Relaxed structures from a DFT study of Si substituting for Al at the coincidence interface of Al3Sc(111) with O-terminated α-quartz SiO2(0001)

They can include metastable forms and reference structures, such as a clean host or a free molecule. Learned potentials proposed many of the starting structures, and made any amorphous part.

A periodic cell (Al59O48Sc20Si21), relaxed in r2SCAN with the first 24 atoms held:
148
Lattice="8.6688 5.0049 0 -8.6688 5.0049 0 -0.9895 0.6145 26.0755" pbc="T T T"
Si -1.861 3.516 21.544
Si -6.321 6.066 21.567
Si 2.376 6.011 21.687
Si -1.43 8.113 21.749
O 2.099 2.583 21.96
O -2.145 4.993 22.058
O 1.904 7.372 22.425
O -1.345 9.436 22.685
O -1.459 2.54 22.798
O 2.559 5.065 23.048
O -6.461 5.19 22.994
O -0.917 7.055 22.97
Al 2.22 3.282 23.623
Al -2.137 5.674 23.707
Al 2.312 8.431 23.849
Sc 6.624 5.895 24.072
Al -0.446 3.307 24.202
Sc 0.767 5.935 24.161
Al -0.732 8.459 24.285
Al -3.807 3.241 24.42
Al 3.835 5.717 24.376
Sc -4.898 5.806 24.434
Al -7.719 5.936 24.428
Al -3.647 8.241 24.405
Sc -1.089 3.58 0.391
Al 3.308 6.013 0.424
Sc 1.805 8.473 0.434
Al 0.329 1.05 0.502
Al 1.824 3.576 0.491
Al 0.35 6.028 0.49
Al -1.126 8.558 0.475
Al -3.979 3.525 0.628
Sc 4.659 3.483 0.638
Al -5.424 5.993 0.582
Al 6.164 6.01 0.569
Al -2.546 6.055 0.615
Al 0.337 4.347 2.841
Al -1.095 1.85 2.854
Sc 1.791 1.85 2.864
Al -5.451 4.331 2.885
Al -2.535 4.324 2.888
Al 6.126 4.346 2.916
Al 3.213 4.351 2.884
Al -3.987 6.83 2.928
Al 1.784 6.843 2.856
Sc 4.665 6.824 2.902
Sc -1.093 6.862 2.868
Al 0.345 9.36 2.855
Al -2.559 2.655 5.24
Al 0.331 2.664 5.216
Al 3.221 2.662 5.244
Al -6.892 5.164 5.217
Al -1.111 5.166 5.215
Sc 1.777 5.17 5.228
Sc 7.557 5.167 5.234
Al 0.339 7.672 5.22
Sc -4 5.15 5.25
Al 4.668 5.155 5.259
Al -2.547 7.66 5.253
Al 3.229 7.66 5.253
Sc -1.13 3.495 7.541
Al 0.297 0.971 7.577
Al -4.004 3.482 7.641
Al 1.747 3.514 7.588
Sc 4.657 3.476 7.632
Al -5.444 5.974 7.57
Al -2.586 5.961 7.598
Al 0.333 5.97 7.587
Al 3.217 5.983 7.623
Al 6.084 5.992 7.616
Al -1.121 8.517 7.596
Sc 1.784 8.485 7.583
Al -1.152 1.795 9.872
Sc 1.768 1.81 9.856
Sc -1.129 6.809 9.882
Al 3.214 4.217 9.997
Al -5.471 4.278 9.971
Al 0.292 4.276 10.007
Al -4.018 6.734 9.968
Al 1.666 6.834 9.982
Al 0.314 9.338 9.972
Al -2.49 4.236 10.092
Al 6.153 4.349 10.078
Sc 4.584 6.794 10.087
Si 2.758 5.636 11.942
Al -6.913 5.349 12.098
Al -2.323 7.414 12.092
Al 2.182 3.134 12.449
Sc -4.075 4.913 12.463
Al 0.231 6.521 12.515
Sc -0.799 1.83 12.724
Al 2.708 7.915 12.652
O -8.359 5.223 13.319
O 0.618 3.207 13.405
O -3.284 6.645 13.371
O -4.471 3.193 13.649
O -2.427 1.517 13.713
O 1.192 7.829 13.735
O 3.275 3.119 13.841
O -0.457 5.546 13.81
Si 4.969 7.033 14.534
Si -4.291 7.232 14.527
Si 0.502 9.117 14.503
Si 0.25 4.331 14.554
O 3.93 5.874 15.016
O -0.901 8.616 15.104
O -4.904 5.858 15.163
O 1.503 4.859 15.407
O -0.715 3.447 15.503
O -3.402 7.987 15.628
O -7.299 4.849 15.657
O -3.241 2.771 15.896
Si 2.785 5.518 16.108
Si -5.978 5.522 16.329
Si -2.005 8.437 16.278
Si -1.899 3.31 16.581
O 2.349 6.915 16.831
O 6.412 4.86 16.983
O -2.223 4.778 17.139
O 3.279 4.445 17.227
O -6.242 6.895 17.152
O -5.391 4.401 17.318
O -1.508 7.33 17.348
O -1.428 2.259 17.723
Si 2.849 7.98 17.939
Si 2.817 3.16 18.103
Si -1.67 5.919 18.125
Si 7.02 5.734 18.198
O -0.251 10.042 18.59
O -0.232 5.464 18.69
O 4.146 7.376 18.667
O 1.509 3.526 18.966
O 1.667 8.239 19.012
O -4.635 7.807 19.112
O -2.745 6.015 19.314
O 6.002 5.71 19.466
Si 0.588 9.221 19.695
Si 0.448 4.444 19.751
Si 4.854 6.743 19.959
Si -3.791 6.892 20.157
O -0.652 3.504 20.452
O -0.394 8.239 20.529
O -7.37 5.354 20.583
O -3.183 2.902 20.849
O 3.738 5.976 20.848
O 1.163 5.386 20.858
O -4.816 5.921 20.96
O -2.911 7.807 21.183

A periodic cell (Al60O48Sc20Si20), relaxed in r2SCAN with the first 24 atoms held:
148
Lattice="8.6688 5.0049 0 -8.6688 5.0049 0 -0.9895 0.6145 26.0755" pbc="T T T"
Si -1.861 3.516 21.544
Si -6.321 6.066 21.567
Si 2.376 6.011 21.687
Si -1.43 8.113 21.749
O 2.099 2.583 21.96
O -2.145 4.993 22.058
O 1.904 7.372 22.425
O -1.345 9.436 22.685
O -1.459 2.54 22.798
O 2.559 5.065 23.048
O -6.461 5.19 22.994
O -0.917 7.055 22.97
Al 2.22 3.282 23.623
Al -2.137 5.674 23.707
Al 2.312 8.431 23.849
Sc 6.624 5.895 24.072
Al -0.446 3.307 24.202
Sc 0.767 5.935 24.161
Al -0.732 8.459 24.285
Al -3.807 3.241 24.42
Al 3.835 5.717 24.376
Sc -4.898 5.806 24.434
Al -7.719 5.936 24.428
Al -3.647 8.241 24.405
Sc -1.058 3.596 0.389
Al 3.338 6.029 0.42
Sc 1.838 8.49 0.429
Al 0.361 1.068 0.502
Al 1.862 3.59 0.478
Al 0.387 6.042 0.49
Al -1.092 8.573 0.471
Sc 4.699 3.503 0.64
Al -3.942 3.55 0.632
Al -5.395 6.017 0.571
Al 6.201 6.026 0.564
Al -2.51 6.072 0.606
Al 0.398 4.375 2.838
Al 1.847 6.872 2.845
Al 0.403 9.392 2.845
Al -1.034 1.883 2.852
Sc 1.851 1.884 2.858
Al -5.386 4.366 2.877
Al -2.472 4.354 2.883
Al 3.274 4.384 2.875
Al 6.191 4.38 2.911
Al -3.924 6.861 2.921
Sc -1.031 6.89 2.863
Sc 4.73 6.857 2.894
Al -2.463 2.705 5.242
Al 0.413 2.713 5.219
Al 3.306 2.705 5.228
Al -6.81 5.213 5.197
Sc -3.91 5.196 5.243
Al -1.024 5.2 5.216
Sc 1.865 5.211 5.209
Al 4.757 5.205 5.238
Sc 7.641 5.211 5.234
Al -2.46 7.698 5.238
Al 0.423 7.715 5.2
Al 3.322 7.701 5.231
Sc 1.884 8.562 7.518
Al 0.4 1.036 7.573
Al -3.887 3.545 7.627
Sc 4.772 3.524 7.579
Sc -1.004 3.569 7.595
Al 1.881 3.568 7.595
Al -5.339 6.031 7.551
Al -2.464 6.024 7.602
Al 0.436 6.049 7.554
Al 3.341 6.042 7.589
Al 6.189 6.051 7.612
Al -1.026 8.56 7.593
Al 1.855 7.001 9.796
Al -1.039 1.834 9.883
Sc 1.885 1.855 9.863
Al -5.355 4.354 9.906
Al -3.9 6.754 9.9
Sc -0.956 6.838 9.938
Al 0.409 9.388 9.906
Al 3.497 4.223 9.972
Al 0.449 4.339 10.026
Sc 4.716 6.851 10.048
Al 6.269 4.386 10.075
Al -2.391 4.288 10.176
Al 2.264 5.473 11.783
Al -2.425 7.441 12.046
Al -7.003 5.299 12.063
Sc -4.18 4.861 12.484
Al 2.091 2.95 12.564
Al 2.485 7.895 12.604
Sc -0.925 1.783 12.735
Al -0.002 6.543 12.79
O -8.44 5.213 13.323
O -3.39 6.645 13.322
O 0.497 3.142 13.454
O -4.637 3.049 13.554
O 6.105 6.445 13.684
O 1.055 7.803 13.837
O 3.171 3.077 13.951
O -0.655 5.465 14.008
Si 4.838 6.97 14.504
Si -4.348 7.175 14.541
Si 0.409 9.147 14.542
Si 0.139 4.234 14.636
O 3.817 5.808 14.999
O -4.938 5.763 15.127
O -1.005 8.678 15.139
O 1.403 4.786 15.46
O -0.775 3.289 15.573
O -7.365 4.863 15.679
O -3.45 7.885 15.661
O -3.35 2.756 15.836
Si 2.703 5.453 16.123
Si -6.001 5.467 16.323
Si -2.072 8.376 16.317
Si -2.015 3.232 16.592
O 2.295 6.849 16.861
O -2.287 4.713 17.147
O 6.299 4.754 17.085
O 3.247 4.394 17.226
O -6.217 6.839 17.157
O -5.415 4.326 17.286
O -1.508 7.248 17.327
O -1.591 2.185 17.749
Si 2.826 7.923 17.946
Si 2.821 3.107 18.11
Si -1.683 5.846 18.118
Si 6.955 5.661 18.247
O -0.276 10.023 18.59
O -0.236 5.383 18.654
O 4.13 7.318 18.667
O 1.516 3.46 18.986
O 1.663 8.229 19.024
O -4.613 7.772 19.101
O -2.73 5.977 19.328
O 5.989 5.656 19.55
Si 0.462 4.409 19.747
Si 0.585 9.219 19.697
Si 4.853 6.731 19.978
Si -3.777 6.865 20.16
O -0.639 3.489 20.469
O -0.392 8.236 20.533
O -7.37 5.358 20.574
O -3.179 2.919 20.824
O 1.184 5.387 20.822
O 3.752 5.979 20.884
O -4.816 5.91 20.964
O -2.906 7.793 21.178

A slab (Al59O48Sc20Si21, net moment 1.6 μB), relaxed in r2SCAN with the first 24 atoms held:
148
Lattice="8.6688 5.0049 0 -8.6688 5.0049 0 0 0 38.53" pbc="T T F"
Si -1.861 3.516 15.063
Si -6.321 6.066 15.087
Si 2.376 6.011 15.206
Si -1.43 8.113 15.268
O 2.099 2.583 15.479
O -2.145 4.993 15.578
O 1.904 7.372 15.944
O 7.324 4.431 16.205
O -1.459 2.54 16.318
O -6.461 5.19 16.513
O -0.917 7.055 16.489
O 2.559 5.065 16.567
Al 2.22 3.282 17.142
Al -2.137 5.674 17.226
Al 2.312 8.431 17.369
Sc 6.624 5.895 17.591
Al -0.446 3.307 17.721
Sc 0.767 5.935 17.681
Al -0.732 8.459 17.805
Al 0.95 0.931 17.948
Al -3.807 3.241 17.94
Al 5.022 3.236 17.925
Al 3.835 5.717 17.895
Sc -4.898 5.806 17.953
O -3.627 6.892 6.497
O 5.614 6.521 6.592
O 0.318 4.587 6.686
O 1.129 9.077 6.745
O 3.016 3.19 7.564
O 6.411 5.557 7.61
O 1.834 8.018 7.74
Si -4.37 7.16 7.884
O 1.748 2.622 8.004
Si 0.678 3.916 8.087
Si 5.178 6.473 8.149
Si 0.674 9.012 8.295
O 3.818 5.801 8.624
O -4.995 5.88 8.665
O -0.739 8.431 8.748
O -0.553 3.216 8.882
O -3.349 7.868 8.942
O 1.303 5.029 9.095
O -3.14 2.673 9.157
O -7.522 5.138 9.35
Si 2.666 5.577 9.721
Si -2.021 8.302 9.71
Si -6.056 5.649 9.839
Si -1.787 3.175 9.89
O 2.303 6.988 10.437
O -2.107 4.62 10.539
O 6.357 4.719 10.455
O 2.458 1.957 10.777
O -5.456 4.479 10.799
O 3.225 4.531 10.847
O -1.647 7.219 10.863
O -1.45 2.136 11.102
Si 2.853 8.082 11.473
Si 6.971 5.641 11.627
Si -1.724 5.784 11.573
Si 2.835 3.216 11.694
O 8.357 4.977 12.121
O 4.175 7.495 12.188
O -0.291 5.448 12.253
O 1.541 3.552 12.6
O 1.724 8.306 12.618
O 4.068 2.843 12.693
O -2.841 5.861 12.759
O 5.951 5.702 12.911
Si 0.579 9.247 13.227
Si 0.431 4.46 13.298
Si 4.847 6.76 13.435
Si -3.779 6.827 13.635
O -0.648 3.488 14.001
O -7.425 5.407 14.133
O -0.359 8.246 14.097
O 3.714 5.997 14.337
O -3.177 2.854 14.413
O 1.112 5.4 14.445
O -4.817 5.903 14.5
O -2.872 7.712 14.687
Sc -2.069 4.222 19.999
Al 2.329 6.653 20.022
Sc 0.825 9.112 20.046
Al -0.651 1.691 20.105
Al 0.844 4.216 20.101
Al 6.563 4.192 20.079
Al -0.627 6.666 20.101
Al 2.265 1.636 20.18
Al -4.955 4.169 20.238
Al 5.188 6.65 20.173
Al -3.531 6.698 20.223
Sc 3.681 4.128 20.253
Al -2.069 2.506 22.468
Sc 0.82 2.507 22.485
Al 3.712 2.479 22.539
Al -6.419 4.989 22.502
Al -3.506 4.98 22.507
Al -0.635 5.005 22.462
Al 2.238 5.01 22.501
Al 5.156 5.009 22.531
Al 8.044 5.012 22.473
Sc -2.063 7.522 22.487
Al 0.813 7.499 22.473
Sc 3.694 7.481 22.509
Al 0.813 0.84 24.846
Sc 0.814 5.843 24.849
Al -0.625 8.341 24.849
Al -3.519 3.336 24.856
Al -0.63 3.34 24.86
Al 2.248 3.336 24.869
Al 5.157 3.334 24.863
Sc -4.966 5.831 24.873
Al -2.071 5.844 24.856
Al 3.703 5.843 24.876
Sc 6.597 5.841 24.855
Al 2.256 8.333 24.863
Al -0.64 1.675 27.222
Al 2.251 1.671 27.225
Al -4.979 4.172 27.219
Sc -2.098 4.185 27.22
Al 0.803 4.185 27.246
Sc 3.699 4.171 27.223
Al 6.596 4.17 27.226
Al -3.525 6.678 27.209
Al -0.624 6.669 27.236
Al 5.146 6.672 27.228
Sc 0.811 9.174 27.208
Al 2.25 6.668 27.258
Al 3.693 2.523 29.547
Si -3.423 4.983 29.525
Sc 0.813 2.463 29.593
Al -2.034 2.558 29.577
Al -6.461 4.943 29.593
Al 5.094 5.021 29.626
Al 8.043 4.992 29.584
Sc -2.133 7.48 29.584
Sc 3.767 7.57 29.608
Al -0.605 5.001 29.672
Al 2.206 5.004 29.731
Al 0.774 7.45 29.718
Sc -4.758 5.716 31.722
Al 2.453 3.237 31.92
Al 3.636 5.752 31.948
Sc 6.615 5.952 31.869
Al 2.166 8.304 31.94
Al -0.57 8.499 31.921
Al 0.945 0.733 32.016
Al 5.127 3.45 32.025

A slab (Al59O48Sc20Si21, net moment 1.6 μB), relaxed in r2SCAN with the first 24 atoms held:
148
Lattice="8.6688 5.0049 0 -8.6688 5.0049 0 0 0 38.53" pbc="T T F"
Si -1.861 3.516 15.063
Si -6.321 6.066 15.087
Si 2.376 6.011 15.206
Si -1.43 8.113 15.268
O 2.099 2.583 15.479
O -2.145 4.993 15.578
O 1.904 7.372 15.944
O 7.324 4.431 16.205
O -1.459 2.54 16.318
O -6.461 5.19 16.513
O -0.917 7.055 16.489
O 2.559 5.065 16.567
Al 2.22 3.282 17.142
Al -2.137 5.674 17.226
Al 2.312 8.431 17.369
Sc 6.624 5.895 17.591
Al -0.446 3.307 17.721
Sc 0.767 5.935 17.681
Al -0.732 8.459 17.805
Al 0.95 0.931 17.948
Al -3.807 3.241 17.94
Al 5.022 3.236 17.925
Al 3.835 5.717 17.895
Sc -4.898 5.806 17.953
O -3.624 6.89 6.497
O 5.616 6.518 6.593
O 0.321 4.587 6.686
O 1.128 9.078 6.745
O 3.017 3.188 7.559
O 6.412 5.555 7.613
O 1.833 8.019 7.74
Si -4.369 7.159 7.883
O 1.75 2.621 8.004
Si 0.68 3.915 8.087
Si 5.179 6.472 8.149
Si 0.674 9.013 8.295
O 3.818 5.802 8.624
O -4.993 5.88 8.665
O -0.738 8.432 8.749
O -0.551 3.216 8.882
O -3.349 7.869 8.942
O 1.305 5.028 9.095
O -3.139 2.673 9.156
O -7.522 5.139 9.349
Si 2.667 5.577 9.721
Si -2.021 8.302 9.71
Si -6.055 5.65 9.839
Si -1.786 3.175 9.89
O 2.303 6.989 10.437
O -2.106 4.62 10.539
O 6.356 4.72 10.456
O 2.459 1.958 10.776
O -5.456 4.48 10.799
O 3.226 4.531 10.847
O -1.648 7.219 10.862
O -1.449 2.136 11.102
Si 2.853 8.083 11.473
Si 6.971 5.642 11.628
Si -1.724 5.785 11.573
Si 2.835 3.216 11.694
O 8.357 4.977 12.12
O 4.175 7.496 12.188
O -0.291 5.448 12.253
O 1.541 3.552 12.599
O 1.724 8.307 12.618
O 4.067 2.844 12.694
O -2.841 5.861 12.758
O 5.951 5.703 12.911
Si 0.579 9.247 13.227
Si 0.431 4.46 13.298
Si 4.847 6.761 13.435
Si -3.779 6.828 13.635
O -0.648 3.489 14
O -7.425 5.407 14.133
O -0.359 8.246 14.097
O 3.714 5.998 14.337
O -3.177 2.854 14.413
O 1.113 5.4 14.445
O -4.818 5.903 14.499
O -2.872 7.712 14.687
Sc -2.069 4.223 19.996
Al 2.33 6.655 20.022
Sc 0.826 9.113 20.046
Al -0.651 1.692 20.105
Al 0.843 4.217 20.102
Al 6.563 4.192 20.078
Al -0.626 6.667 20.102
Al 2.266 1.636 20.18
Al -4.955 4.17 20.24
Al -3.532 6.698 20.223
Al 5.188 6.651 20.174
Sc 3.682 4.128 20.252
Al -2.07 2.508 22.466
Sc 0.821 2.508 22.485
Al 3.711 2.48 22.538
Al -6.42 4.99 22.504
Al -3.508 4.982 22.507
Al -0.634 5.007 22.46
Al 2.239 5.011 22.501
Al 5.154 5.011 22.531
Al 8.045 5.013 22.473
Sc -2.065 7.524 22.486
Al 0.812 7.501 22.473
Sc 3.694 7.483 22.514
Al 0.81 0.84 24.848
Sc 0.816 5.849 24.849
Al -0.623 8.348 24.845
Al -3.526 3.338 24.862
Al -0.629 3.341 24.852
Al 2.248 3.338 24.866
Al 5.153 3.335 24.861
Sc -4.97 5.831 24.872
Al -2.072 5.847 24.853
Al 3.7 5.847 24.879
Sc 6.593 5.846 24.852
Al 2.257 8.339 24.874
Al -0.645 1.684 27.22
Al 2.254 1.67 27.229
Sc -2.075 4.182 27.191
Al 0.807 4.193 27.238
Sc 3.692 4.168 27.218
Al 6.591 4.179 27.203
Al -3.529 6.667 27.213
Al -0.619 6.671 27.232
Al 5.133 6.684 27.242
Sc 0.802 9.183 27.218
Al -4.975 4.164 27.251
Al 2.254 6.679 27.273
Sc -2.102 7.528 29.539
Sc 0.817 2.503 29.582
Al 3.709 2.5 29.564
Al -2.053 2.573 29.567
Al -6.456 4.97 29.615
Al -3.477 5.006 29.588
Al 5.085 4.993 29.574
Al 8.016 5.037 29.583
Al -0.608 5.035 29.674
Al 2.206 5.02 29.727
Sc 3.725 7.52 29.703
Al 0.765 7.478 29.75
Si 3.744 5.624 31.827
Sc 6.462 5.966 31.844
Al 2.447 3.357 31.892
Al 5.099 3.381 31.936
Sc -4.955 5.795 31.873
Al -0.653 8.543 31.914
Al 0.79 0.789 31.995
Al 2.099 8.407 31.968

A slab (Al59O48Sc20Si21, net moment 1.6 μB), relaxed in r2SCAN with the first 24 atoms held:
148
Lattice="8.6688 5.0049 0 -8.6688 5.0049 0 0 0 38.53" pbc="T T F"
Si -1.861 3.516 15.063
Si -6.321 6.066 15.087
Si 2.376 6.011 15.206
Si -1.43 8.113 15.268
O 2.099 2.583 15.479
O -2.145 4.993 15.578
O 1.904 7.372 15.944
O 7.324 4.431 16.205
O -1.459 2.54 16.318
O -6.461 5.19 16.513
O -0.917 7.055 16.489
O 2.559 5.065 16.567
Al 2.22 3.282 17.142
Al -2.137 5.674 17.226
Al 2.312 8.431 17.369
Sc 6.624 5.895 17.591
Al -0.446 3.307 17.721
Sc 0.767 5.935 17.681
Al -0.732 8.459 17.805
Al 0.95 0.931 17.948
Al -3.807 3.241 17.94
Al 5.022 3.236 17.925
Al 3.835 5.717 17.895
Sc -4.898 5.806 17.953
O -3.621 6.889 6.5
O 5.613 6.523 6.591
O 0.321 4.587 6.687
O 1.13 9.073 6.747
O 3.016 3.185 7.557
O 6.409 5.557 7.609
O 1.834 8.015 7.745
Si -4.369 7.158 7.884
O 1.749 2.62 8.005
Si 0.68 3.915 8.088
Si 5.177 6.474 8.148
Si 0.674 9.011 8.297
O 3.817 5.803 8.624
O -4.994 5.879 8.666
O -0.74 8.431 8.749
O -0.551 3.215 8.883
O -3.351 7.869 8.943
O 1.304 5.028 9.096
O -3.139 2.673 9.157
O -7.522 5.137 9.351
Si 2.666 5.578 9.722
Si -2.022 8.301 9.711
Si -6.055 5.649 9.84
Si -1.786 3.174 9.89
O 2.303 6.989 10.438
O -2.106 4.619 10.539
O 6.356 4.719 10.456
O 2.458 1.957 10.777
O -5.456 4.48 10.8
O 3.226 4.531 10.846
O -1.648 7.219 10.863
O -1.449 2.135 11.102
Si 2.853 8.083 11.474
Si 6.972 5.641 11.628
Si -1.724 5.784 11.574
Si 2.835 3.216 11.694
O 8.357 4.976 12.12
O 4.176 7.495 12.188
O -0.291 5.448 12.254
O 1.541 3.552 12.6
O 1.724 8.306 12.619
O 4.068 2.843 12.693
O -2.842 5.86 12.759
O 5.951 5.702 12.912
Si 0.579 9.247 13.228
Si 0.431 4.46 13.298
Si 4.848 6.76 13.435
Si -3.779 6.827 13.635
O -0.648 3.488 14
O -7.425 5.407 14.133
O -0.359 8.246 14.097
O 3.714 5.997 14.337
O -3.177 2.854 14.413
O 1.112 5.399 14.446
O -4.818 5.903 14.5
O -2.872 7.712 14.687
Sc -2.069 4.222 19.997
Al 2.329 6.653 20.023
Sc 0.826 9.113 20.045
Al -0.651 1.692 20.105
Al 0.843 4.215 20.103
Al 6.563 4.191 20.079
Al -0.626 6.666 20.102
Al 2.266 1.635 20.181
Al -4.955 4.169 20.239
Al 5.188 6.65 20.174
Al -3.531 6.697 20.224
Sc 3.682 4.126 20.252
Al -2.068 2.507 22.467
Sc 0.821 2.508 22.487
Al 3.711 2.479 22.54
Al -6.419 4.99 22.503
Al -3.508 4.982 22.508
Al -0.634 5.005 22.461
Al 2.24 5.009 22.501
Al 5.155 5.008 22.53
Al 8.045 5.012 22.471
Sc -2.064 7.522 22.487
Al 0.814 7.499 22.47
Sc 3.695 7.481 22.512
Al 0.813 0.844 24.847
Sc 0.815 5.842 24.846
Al -0.625 8.343 24.842
Al -3.52 3.336 24.861
Al -0.627 3.339 24.863
Al 2.249 3.337 24.877
Al 5.154 3.333 24.865
Sc -4.972 5.833 24.873
Al -2.074 5.842 24.857
Al 3.703 5.839 24.874
Sc 6.598 5.844 24.85
Al 2.258 8.335 24.86
Al -0.631 1.683 27.234
Al 2.246 1.679 27.241
Al -4.973 4.178 27.232
Sc -2.086 4.18 27.206
Sc 3.7 4.176 27.229
Al 6.593 4.178 27.205
Al -3.534 6.669 27.223
Al -0.624 6.661 27.23
Al 2.247 6.666 27.245
Al 5.153 6.676 27.233
Sc 0.811 9.175 27.193
Al 0.804 4.177 27.265
Al 8.055 4.966 29.546
Sc -2.122 7.525 29.547
Al 3.697 2.527 29.598
Al -2.051 2.563 29.588
Al -6.472 4.924 29.594
Al -3.501 5.019 29.632
Al 5.113 5.029 29.616
Al 0.768 7.436 29.638
Sc 3.726 7.542 29.604
Sc 0.823 2.448 29.67
Al -0.615 5.011 29.683
Al 2.207 5.035 29.722
Sc 6.727 5.897 31.848
Si 0.783 0.558 31.882
Al 2.457 3.434 31.938
Sc -5.138 5.836 31.887
Al 3.728 5.809 31.929
Al 2.065 8.219 31.917
Al -0.578 8.329 31.863
Al 5.137 3.449 32.012

A slab (Al59O48Sc20Si21, net moment 1.3 μB), relaxed in r2SCAN with the first 24 atoms held:
148
Lattice="8.6688 5.0049 0 -8.6688 5.0049 0 0 0 38.53" pbc="T T F"
Si -1.861 3.516 15.063
Si -6.321 6.066 15.087
Si 2.376 6.011 15.206
Si -1.43 8.113 15.268
O 2.099 2.583 15.479
O -2.145 4.993 15.578
O 1.904 7.372 15.944
O 7.324 4.431 16.205
O -1.459 2.54 16.318
O -6.461 5.19 16.513
O -0.917 7.055 16.489
O 2.559 5.065 16.567
Al 2.22 3.282 17.142
Al -2.137 5.674 17.226
Al 2.312 8.431 17.369
Sc 6.624 5.895 17.591
Al -0.446 3.307 17.721
Sc 0.767 5.935 17.681
Al -0.732 8.459 17.805
Al 0.95 0.931 17.948
Al -3.807 3.241 17.94
Al 5.022 3.236 17.925
Al 3.835 5.717 17.895
Sc -4.898 5.806 17.953
O -3.95 3.842 5.97
O -4.155 2.644 6.442
O 0.956 3.436 6.871
O 3.373 2.178 7.21
O -7.499 5.612 7.185
Si 1.757 2.106 7.444
O 2.476 8.462 7.879
Si 3.887 7.707 8.071
Si -7.417 4.433 8.323
O -2.744 7.926 8.319
Si 0.598 3.891 8.444
O 3.788 6.171 8.432
Si 4.312 2.644 8.489
O -0.19 8.721 8.596
O -0.997 3.916 8.7
O -3.592 3.42 8.901
O 1.296 2.51 9.001
O 3.637 3.927 9.095
O 1.337 5.17 9.079
O -4.449 6.305 9.441
Si -1.585 8.367 9.378
Si 2.904 5.391 9.628
Si -2.194 3.529 9.713
O -6.94 5.121 9.703
O 6.569 4.622 10.285
Si -5.605 5.727 10.404
O 2.61 7.023 10.364
O -1.826 2.179 10.546
O -1.373 7.165 10.459
O -2.315 4.696 10.811
O -5.105 4.426 11.227
O 3.119 4.795 11.2
O 2.728 1.923 11.415
Si 6.767 5.799 11.37
Si -1.786 6.027 11.513
Si 2.68 8.093 11.532
Si 2.799 3.434 11.971
O 1.22 8.568 12.093
O -0.6 0.458 12.29
O -0.476 5.662 12.398
O 1.296 3.63 12.511
O 5.559 5.923 12.473
O -2.953 6.494 12.553
O 3.413 7.515 12.855
Si 0.369 9.467 13.098
O 3.882 3.298 13.194
Si 0.316 4.593 13.284
Si 4.66 6.774 13.496
Si -3.883 7.082 13.716
O -0.651 3.551 14.032
O -0.491 8.382 14.005
O -7.393 5.365 14.111
O -3.126 2.815 14.355
O 1.128 5.467 14.402
O -4.812 5.956 14.481
O 3.871 5.873 14.627
O -2.92 7.716 14.884
Sc -2.07 4.221 20.001
Al 2.331 6.652 20.023
Sc 0.826 9.112 20.047
Al -0.652 1.691 20.104
Al 0.842 4.215 20.105
Al 6.562 4.191 20.082
Al -0.624 6.663 20.107
Al 2.267 1.636 20.182
Al -4.954 4.169 20.241
Al 5.189 6.649 20.176
Al -3.533 6.696 20.228
Sc 3.681 4.127 20.252
Al -2.07 2.505 22.467
Sc 0.818 2.506 22.488
Al 3.71 2.478 22.542
Al -6.418 4.989 22.504
Al -3.508 4.983 22.508
Al -0.636 5.004 22.464
Al 2.24 5.006 22.503
Al 5.151 5.005 22.53
Al 8.041 5.011 22.471
Sc -2.064 7.521 22.493
Al 0.813 7.496 22.472
Sc 3.695 7.481 22.513
Sc 6.594 5.837 24.847
Al 0.811 0.837 24.851
Al -3.516 3.336 24.857
Al -0.631 3.337 24.859
Al 2.246 3.333 24.875
Al 5.15 3.33 24.866
Sc -4.969 5.83 24.877
Al -2.074 5.84 24.861
Sc 0.813 5.844 24.855
Al 3.701 5.833 24.871
Al -0.628 8.342 24.852
Al 2.257 8.337 24.865
Al -0.632 1.677 27.223
Al 2.247 1.673 27.236
Al -4.969 4.184 27.244
Sc -2.085 4.176 27.2
Sc 3.694 4.166 27.22
Al 6.592 4.167 27.219
Al -3.527 6.669 27.241
Al -0.633 6.659 27.245
Al 2.246 6.66 27.245
Al 5.158 6.668 27.224
Sc 0.813 9.169 27.198
Al 0.798 4.174 27.259
Al 8.002 5.021 29.538
Sc 0.82 2.447 29.647
Al -2.045 2.544 29.58
Al 3.68 2.52 29.611
Al -6.451 4.932 29.609
Al -3.487 5.012 29.648
Al 5.092 5.007 29.6
Sc -2.11 7.528 29.595
Sc 3.743 7.516 29.569
Al -0.614 5 29.686
Al 2.205 5.007 29.692
Al 0.785 7.425 29.673
Sc 6.584 5.896 31.847
Al -0.405 8.643 31.848
Al 2.312 3.429 31.944
Al 3.639 5.772 31.903
Sc -5.121 5.874 31.908
Al 2.214 8.182 31.914
Al 5.042 3.458 31.985
